Relaxed surfaces of MoO6B2 (Pbcm)

Miller indices refer to the conventional cell with roughly a = 4.1 Å, b = 8.8 Å, c = 12.7 Å. A slab's termination, or an adsorbate's site, needn't be the most stable one. Unless it was free, the lattice is the bulk crystal's, which may come from another functional.

A (100) slab (24 B, 12 Mo and 72 O atoms), relaxed in r2SCAN+rVV10:
108
Lattice="8.6481 0 0 0 12.8711 0 0 0 28.1204" pbc="T T F"
O 6.486 0 7.179
O 6.486 6.436 7.179
Mo 6.486 0 8.839
Mo 6.486 6.436 8.839
O 8.048 1.01 9.172
O 8.048 5.426 9.172
O 4.924 7.445 9.172
O 4.924 11.861 9.172
O 5.477 1.595 9.252
O 5.477 4.841 9.252
O 7.495 8.03 9.252
O 7.495 11.276 9.252
B 0.09 1.934 9.891
O 8.282 3.218 9.88
B 0.09 4.501 9.891
B 4.234 8.37 9.891
O 4.69 9.653 9.88
B 4.234 10.937 9.891
B 4.463 1.938 10.065
B 4.463 4.497 10.065
B 8.509 8.374 10.065
B 8.509 10.933 10.065
O 4.072 3.218 10.336
O 0.252 9.653 10.336
O 1.232 1.575 10.558
O 1.232 4.86 10.558
O 3.092 8.011 10.558
O 3.092 11.296 10.558
O 3.709 0.96 10.699
O 3.709 5.476 10.699
O 0.615 7.395 10.699
O 0.615 11.911 10.699
Mo 2.162 0 11.079
Mo 2.162 6.436 11.079
O 6.486 0 11.284
O 6.486 6.436 11.284
O 2.162 0 12.777
O 2.162 6.436 12.777
Mo 6.486 0 12.978
Mo 6.486 6.436 12.978
O 8.038 1.002 13.29
O 5.474 1.59 13.344
O 5.474 4.845 13.344
O 8.038 5.434 13.29
O 4.934 7.437 13.29
O 7.498 8.026 13.344
O 7.498 11.281 13.344
O 4.934 11.869 13.29
O 8.272 3.218 13.902
O 4.7 9.653 13.902
B 0.082 1.941 14.02
B 0.082 4.495 14.02
B 4.242 8.376 14.02
B 4.242 10.93 14.02
B 4.406 1.941 14.1
B 4.406 4.495 14.1
B 8.567 8.376 14.1
B 8.567 10.93 14.1
O 3.948 3.218 14.218
O 0.376 9.653 14.218
O 3.714 1.002 14.831
O 1.15 1.59 14.776
O 1.15 4.845 14.776
O 3.714 5.434 14.831
O 0.61 7.437 14.831
O 3.174 8.026 14.776
O 3.174 11.281 14.776
O 0.61 11.869 14.831
Mo 2.162 0 15.142
Mo 2.162 6.436 15.142
O 6.486 0 15.344
O 6.486 6.436 15.344
O 2.162 0 16.836
O 2.162 6.436 16.836
Mo 6.486 0 17.041
Mo 6.486 6.436 17.041
O 8.033 0.96 17.421
O 8.033 5.476 17.421
O 4.939 7.395 17.421
O 4.939 11.911 17.421
O 5.556 1.575 17.562
O 5.556 4.86 17.562
O 7.416 8.011 17.562
O 7.416 11.296 17.562
O 8.396 3.218 17.785
O 4.576 9.653 17.785
B 0.139 1.938 18.055
B 0.139 4.497 18.055
B 4.185 8.374 18.055
B 4.185 10.933 18.055
B 4.414 1.934 18.23
O 3.958 3.218 18.24
B 4.414 4.501 18.23
B 8.558 8.37 18.23
O 0.366 9.653 18.24
B 8.558 10.937 18.23
O 3.724 1.01 18.948
O 1.153 1.595 18.869
O 1.153 4.841 18.869
O 3.724 5.426 18.948
O 0.6 7.445 18.948
O 3.171 8.03 18.869
O 3.171 11.276 18.869
O 0.6 11.861 18.948
Mo 2.162 0 19.282
Mo 2.162 6.436 19.282
O 2.162 0 20.942
O 2.162 6.436 20.942

A (100) slab with O8 beyond the crystal's formula (24 B, 12 Mo and 80 O atoms), relaxed in r2SCAN+rVV10:
116
Lattice="8.6481 0 0 0 12.8711 0 0 0 29.0957" pbc="T T F"
O 6.489 6.474 7.691
O 6.489 12.833 7.691
O 1.606 7.412 8.388
O 1.606 11.895 8.388
O 2.108 6.462 8.942
O 2.108 12.844 8.942
Mo 6.487 6.445 9.352
Mo 6.487 12.862 9.352
O 8.047 1.011 9.674
O 5.468 1.585 9.721
O 5.468 4.85 9.721
O 8.047 5.425 9.674
O 4.93 7.461 9.71
O 4.93 11.846 9.71
O 7.509 8.031 9.771
O 7.509 11.275 9.771
B 0.069 1.94 10.415
O 8.242 3.218 10.4
B 0.069 4.496 10.415
B 4.455 1.938 10.535
B 4.455 4.498 10.535
B 4.26 8.376 10.468
O 4.738 9.653 10.477
B 4.26 10.93 10.468
B 8.518 8.375 10.596
B 8.518 10.932 10.596
O 4.064 3.218 10.79
O 0.258 9.653 10.865
O 1.2 1.591 11.099
O 1.2 4.844 11.099
O 3.122 8.021 11.138
O 3.122 11.286 11.138
O 3.704 0.972 11.183
O 3.704 5.464 11.183
O 0.614 7.402 11.242
O 0.614 11.905 11.242
Mo 2.163 0.009 11.572
Mo 2.163 6.427 11.572
O 6.491 0.036 11.777
O 6.491 6.399 11.777
O 2.173 0.035 13.272
O 2.173 6.4 13.272
Mo 6.485 0.011 13.473
Mo 6.485 6.424 13.473
O 8.037 1.003 13.801
O 8.037 5.432 13.801
O 4.929 7.428 13.756
O 7.49 8.023 13.817
O 7.49 11.283 13.817
O 4.929 11.879 13.756
O 5.477 1.598 13.859
O 5.477 4.837 13.859
O 4.688 9.653 14.331
O 8.277 3.218 14.414
B 0.086 1.941 14.528
B 0.086 4.495 14.528
B 4.236 8.377 14.47
B 4.236 10.93 14.47
B 4.412 1.941 14.625
B 4.412 4.494 14.625
B 8.562 8.376 14.568
B 8.562 10.93 14.568
O 0.371 9.653 14.682
O 3.96 3.218 14.765
O 3.171 8.034 15.237
O 3.171 11.273 15.237
O 3.719 0.992 15.34
O 1.158 1.588 15.279
O 1.158 4.848 15.279
O 3.719 5.443 15.34
O 0.611 7.439 15.295
O 0.611 11.868 15.295
Mo 2.163 6.447 15.623
Mo 2.163 12.86 15.623
O 6.475 6.471 15.824
O 6.475 12.836 15.824
O 2.157 6.472 17.319
O 2.157 12.835 17.319
Mo 6.485 6.445 17.523
Mo 6.485 12.862 17.523
O 8.034 0.967 17.854
O 8.034 5.469 17.854
O 4.944 7.407 17.913
O 4.944 11.899 17.913
O 5.526 1.585 17.958
O 5.526 4.85 17.958
O 7.448 8.027 17.997
O 7.448 11.28 17.997
O 8.39 3.218 18.231
O 4.584 9.653 18.306
B 0.13 1.939 18.5
B 0.13 4.496 18.5
B 4.388 1.941 18.628
O 3.91 3.218 18.619
B 4.388 4.495 18.628
B 4.193 8.373 18.56
B 4.193 10.933 18.56
B 8.579 8.375 18.68
O 0.406 9.653 18.696
B 8.579 10.932 18.68
O 1.139 1.596 19.325
O 1.139 4.84 19.325
O 3.719 1.025 19.386
O 3.719 5.411 19.386
O 0.601 7.446 19.422
O 3.181 8.021 19.375
O 3.181 11.286 19.375
O 0.601 11.86 19.422
Mo 2.161 0.01 19.744
Mo 2.161 6.426 19.744
O 6.54 0.027 20.154
O 6.54 6.409 20.154
O 7.042 0.977 20.708
O 7.042 5.459 20.708
O 2.159 0.039 21.405
O 2.159 6.397 21.405

A (100) slab with O8 beyond the crystal's formula (24 B, 12 Mo and 80 O atoms, net moment 8 μB), relaxed in r2SCAN+rVV10:
116
Lattice="8.6481 0 0 0 12.8711 0 0 0 29.0957" pbc="T T F"
O 6.5 6.471 7.678
O 6.5 12.836 7.678
O 1.663 7.369 8.124
O 1.663 11.938 8.124
O 2.153 0.014 8.686
O 2.153 6.422 8.686
Mo 6.493 6.447 9.34
Mo 6.493 12.859 9.34
O 8.052 1.006 9.669
O 5.476 1.586 9.717
O 5.476 4.85 9.717
O 8.052 5.43 9.669
O 4.935 7.457 9.69
O 4.935 11.849 9.69
O 7.504 8.037 9.765
O 7.504 11.269 9.765
B 0.081 1.937 10.397
O 8.263 3.218 10.37
B 0.081 4.499 10.397
B 4.253 8.373 10.433
O 4.721 9.653 10.44
B 4.253 10.934 10.433
B 4.461 1.938 10.528
B 4.461 4.498 10.528
B 8.52 8.376 10.58
B 8.52 10.931 10.58
O 4.066 3.218 10.78
O 0.268 9.653 10.849
O 1.211 1.587 11.086
O 1.211 4.848 11.086
O 3.112 8.012 11.096
O 3.112 11.295 11.096
O 3.709 0.97 11.177
O 3.709 5.465 11.177
O 0.624 7.396 11.209
O 0.624 11.911 11.209
Mo 2.167 0.012 11.569
Mo 2.167 6.424 11.569
O 6.491 0.03 11.775
O 6.491 6.406 11.775
O 2.175 0.026 13.266
O 2.175 6.41 13.266
Mo 6.484 0.009 13.469
Mo 6.484 6.426 13.469
O 8.037 1.003 13.797
O 8.037 5.433 13.797
O 4.93 7.429 13.758
O 7.492 8.023 13.82
O 7.492 11.284 13.82
O 4.93 11.877 13.758
O 5.476 1.597 13.853
O 5.476 4.839 13.853
O 4.688 9.653 14.338
O 8.277 3.218 14.41
B 0.085 1.94 14.524
B 0.085 4.495 14.524
B 4.236 8.377 14.475
B 4.236 10.93 14.475
B 4.412 1.941 14.62
B 4.412 4.495 14.62
B 8.563 8.376 14.571
B 8.563 10.931 14.571
O 0.371 9.653 14.685
O 3.961 3.218 14.758
O 3.172 8.032 15.242
O 3.172 11.274 15.242
O 3.718 0.994 15.337
O 1.157 1.587 15.276
O 1.157 4.848 15.276
O 3.718 5.442 15.337
O 0.611 7.438 15.299
O 0.611 11.868 15.299
Mo 2.164 6.445 15.627
Mo 2.164 12.862 15.627
O 6.473 6.461 15.83
O 6.473 12.845 15.83
O 2.157 6.465 17.321
O 2.157 12.841 17.321
Mo 6.481 6.447 17.527
Mo 6.481 12.859 17.527
O 8.025 0.96 17.887
O 8.025 5.475 17.887
O 4.939 7.406 17.919
O 4.939 11.901 17.919
O 5.536 1.576 18
O 5.536 4.859 18
O 7.437 8.023 18.01
O 7.437 11.284 18.01
O 8.38 3.218 18.247
O 4.582 9.653 18.316
B 0.128 1.94 18.516
B 0.128 4.495 18.516
B 4.187 8.373 18.568
B 4.187 10.934 18.568
B 4.395 1.937 18.663
O 3.928 3.218 18.656
B 4.395 4.498 18.663
B 8.568 8.372 18.698
O 0.385 9.653 18.726
B 8.568 10.934 18.698
O 1.144 1.602 19.33
O 1.144 4.834 19.33
O 3.713 1.022 19.406
O 3.713 5.414 19.406
O 0.596 7.441 19.427
O 3.173 8.021 19.379
O 3.173 11.285 19.379
O 0.596 11.865 19.427
Mo 2.155 0.012 19.756
Mo 2.155 6.424 19.756
O 6.495 6.449 20.41
O 6.495 12.857 20.41
O 6.985 0.933 20.972
O 6.985 5.502 20.972
O 2.149 0.035 21.417
O 2.149 6.4 21.417

A (100) slab with Mo2O10 beyond the crystal's formula (24 B, 14 Mo and 82 O atoms), relaxed in r2SCAN+rVV10:
120
Lattice="8.6481 0 0 0 12.8711 0 0 0 29.0957" pbc="T T F"
O 3.506 12.579 6.922
O 6.485 6.768 7.705
O 6.587 0.009 7.816
O 2.409 10.528 8.455
Mo 3.215 12.033 8.489
O 1.598 7.757 8.594
O 2.229 6.832 9.05
O 2.277 0.356 9.431
Mo 6.514 6.639 9.359
Mo 6.623 0.101 9.472
O 5.492 5.03 9.642
O 8.079 5.602 9.609
O 4.851 11.74 9.608
O 8.078 1.155 9.802
O 5.378 1.507 9.779
O 4.974 7.655 9.821
O 7.547 8.185 9.856
O 7.521 11.36 9.892
O 8.272 3.389 10.328
B 0.114 4.669 10.324
B 0.103 2.136 10.527
B 4.523 4.642 10.491
B 4.47 2.032 10.654
B 4.363 8.499 10.695
B 8.561 8.489 10.689
B 4.339 10.965 10.703
B 8.567 11.023 10.705
O 4.199 3.351 10.767
O 4.903 9.749 10.894
O 1.277 4.975 10.964
O 0.283 9.758 11.015
O 3.76 5.579 11.161
O 0.661 7.504 11.307
O 3.203 8.139 11.32
O 3.261 11.445 11.342
O 0.672 12.014 11.278
O 1.115 1.792 11.352
O 3.75 1.208 11.481
Mo 2.17 0.201 11.598
Mo 2.216 6.524 11.579
O 6.424 0.012 11.784
O 6.515 6.437 11.783
O 2.131 0.126 13.311
O 2.178 6.373 13.276
Mo 6.492 6.446 13.48
Mo 6.494 12.862 13.5
O 8.047 0.988 13.789
O 8.041 5.445 13.798
O 4.933 7.443 13.762
O 7.496 8.044 13.827
O 7.526 11.27 13.785
O 4.947 11.872 13.799
O 5.536 1.595 13.921
O 5.485 4.853 13.852
O 8.279 3.217 14.353
O 4.697 9.654 14.401
B 0.077 1.943 14.514
B 0.085 4.491 14.504
B 4.235 8.375 14.496
B 4.224 10.925 14.487
B 4.424 1.946 14.608
B 4.413 4.496 14.6
B 8.564 8.38 14.591
B 8.571 10.928 14.582
O 3.952 3.217 14.695
O 0.369 9.655 14.743
O 3.163 8.018 15.244
O 3.112 11.276 15.175
O 3.701 0.999 15.297
O 1.122 1.601 15.311
O 1.152 4.827 15.269
O 3.715 5.428 15.334
O 0.607 7.426 15.298
O 0.601 11.884 15.307
Mo 2.154 0.009 15.595
Mo 2.156 6.425 15.616
O 6.47 6.498 15.82
O 6.517 12.745 15.785
O 2.133 6.434 17.313
O 2.224 12.859 17.312
Mo 6.432 6.347 17.516
Mo 6.478 12.67 17.497
O 4.898 11.663 17.615
O 7.533 11.08 17.744
O 7.976 0.857 17.818
O 5.387 1.426 17.754
O 5.445 4.732 17.776
O 7.987 5.367 17.788
O 4.888 7.292 17.934
O 8.365 3.113 18.081
O 7.372 7.896 18.132
O 3.745 3.122 18.202
O 4.449 9.52 18.329
B 0.081 1.848 18.39
B 4.309 1.906 18.393
B 0.087 4.382 18.407
B 4.285 4.372 18.401
B 4.178 10.839 18.442
B 4.125 8.229 18.605
B 8.546 10.735 18.569
B 8.535 8.203 18.772
O 0.376 9.482 18.767
O 1.127 1.511 19.204
O 1.101 4.686 19.239
O 3.674 5.216 19.275
O 3.27 11.364 19.317
O 0.57 11.716 19.294
O 3.797 1.131 19.488
O 0.569 7.269 19.487
O 3.156 7.841 19.454
Mo 2.025 12.77 19.623
Mo 2.134 6.232 19.737
O 6.371 12.515 19.664
O 6.419 6.039 20.045
O 7.05 5.114 20.502
Mo 5.433 0.838 20.607
O 6.239 2.343 20.641
O 2.061 12.862 21.28
O 2.163 6.103 21.39
O 5.142 0.292 22.174

A (100) slab with Mo2O10 beyond the crystal's formula (24 B, 14 Mo and 82 O atoms), relaxed in r2SCAN+rVV10:
120
Lattice="8.6481 0 0 0 12.8711 0 0 0 29.0957" pbc="T T F"
O 3.514 12.671 6.916
O 6.495 6.735 7.699
O 6.591 0.042 7.816
O 2.385 10.606 8.401
O 1.621 7.714 8.501
Mo 3.215 12.095 8.471
O 2.22 6.782 8.985
O 2.289 0.407 9.441
Mo 6.518 6.629 9.354
Mo 6.622 0.112 9.473
O 8.084 5.597 9.624
O 4.848 11.753 9.585
O 5.499 5.021 9.658
O 8.076 1.16 9.82
O 5.377 1.514 9.798
O 4.978 7.646 9.799
O 7.549 8.184 9.835
O 7.519 11.366 9.876
B 0.11 4.667 10.349
O 8.263 3.39 10.362
B 4.529 4.642 10.509
B 0.098 2.137 10.552
B 4.474 2.035 10.68
B 4.357 8.497 10.658
B 8.56 8.491 10.667
B 4.332 10.969 10.671
B 8.569 11.027 10.683
O 4.208 3.354 10.806
O 4.893 9.749 10.849
O 1.27 4.973 10.995
O 0.286 9.76 10.987
O 3.758 5.585 11.163
O 0.662 7.506 11.285
O 3.192 8.14 11.277
O 3.261 11.448 11.32
O 0.676 12.015 11.256
O 1.111 1.792 11.376
O 3.753 1.209 11.505
Mo 2.172 0.201 11.599
Mo 2.213 6.529 11.578
O 6.514 6.461 11.782
O 6.421 12.864 11.785
O 2.126 0.106 13.31
O 2.183 6.402 13.275
Mo 6.491 6.453 13.478
Mo 6.494 12.857 13.501
O 8.048 0.985 13.778
O 5.481 4.857 13.832
O 8.039 5.449 13.786
O 4.931 7.448 13.771
O 7.494 8.045 13.846
O 7.527 11.266 13.797
O 4.948 11.87 13.811
O 5.539 1.594 13.91
O 8.281 3.217 14.331
O 4.698 9.654 14.423
B 0.078 1.944 14.498
B 0.086 4.492 14.486
B 4.237 8.376 14.513
B 4.224 10.925 14.503
B 4.424 1.946 14.593
B 4.411 4.495 14.582
B 8.563 8.379 14.609
B 8.57 10.927 14.598
O 3.95 3.217 14.673
O 0.367 9.654 14.764
O 3.11 11.277 15.185
O 3.7 1.001 15.285
O 1.121 1.605 15.299
O 1.154 4.826 15.25
O 3.717 5.423 15.324
O 0.609 7.422 15.31
O 3.168 8.014 15.264
O 0.6 11.886 15.318
Mo 2.154 0.014 15.595
Mo 2.158 6.418 15.618
O 6.465 6.469 15.82
O 6.523 12.765 15.785
O 2.227 0.007 17.311
O 2.134 6.411 17.314
Mo 6.435 6.342 17.517
Mo 6.476 12.67 17.497
O 4.895 11.663 17.59
O 7.537 11.079 17.72
O 7.972 0.856 17.84
O 5.387 1.423 17.776
O 5.456 4.731 17.819
O 7.986 5.365 17.811
O 4.891 7.286 17.933
O 8.362 3.111 18.108
O 7.378 7.898 18.101
O 3.755 3.122 18.247
O 4.44 9.517 18.29
B 0.079 1.844 18.413
B 4.316 1.902 18.425
B 0.088 4.38 18.429
B 4.291 4.374 18.437
B 4.174 10.836 18.415
B 8.55 10.734 18.543
B 4.12 8.23 18.587
B 8.538 8.205 18.746
O 0.385 9.481 18.734
O 1.129 1.505 19.22
O 1.099 4.688 19.261
O 3.67 5.225 19.296
O 3.272 11.357 19.298
O 0.572 11.711 19.276
O 3.149 7.85 19.438
O 3.8 1.118 19.511
O 0.565 7.274 19.472
Mo 2.026 12.759 19.623
Mo 2.13 6.242 19.742
O 6.359 12.464 19.655
O 6.428 6.089 20.111
Mo 5.433 0.777 20.625
O 7.027 5.157 20.595
O 6.264 2.266 20.695
O 2.058 12.829 21.28
O 2.154 6.136 21.397
O 5.134 0.2 22.18
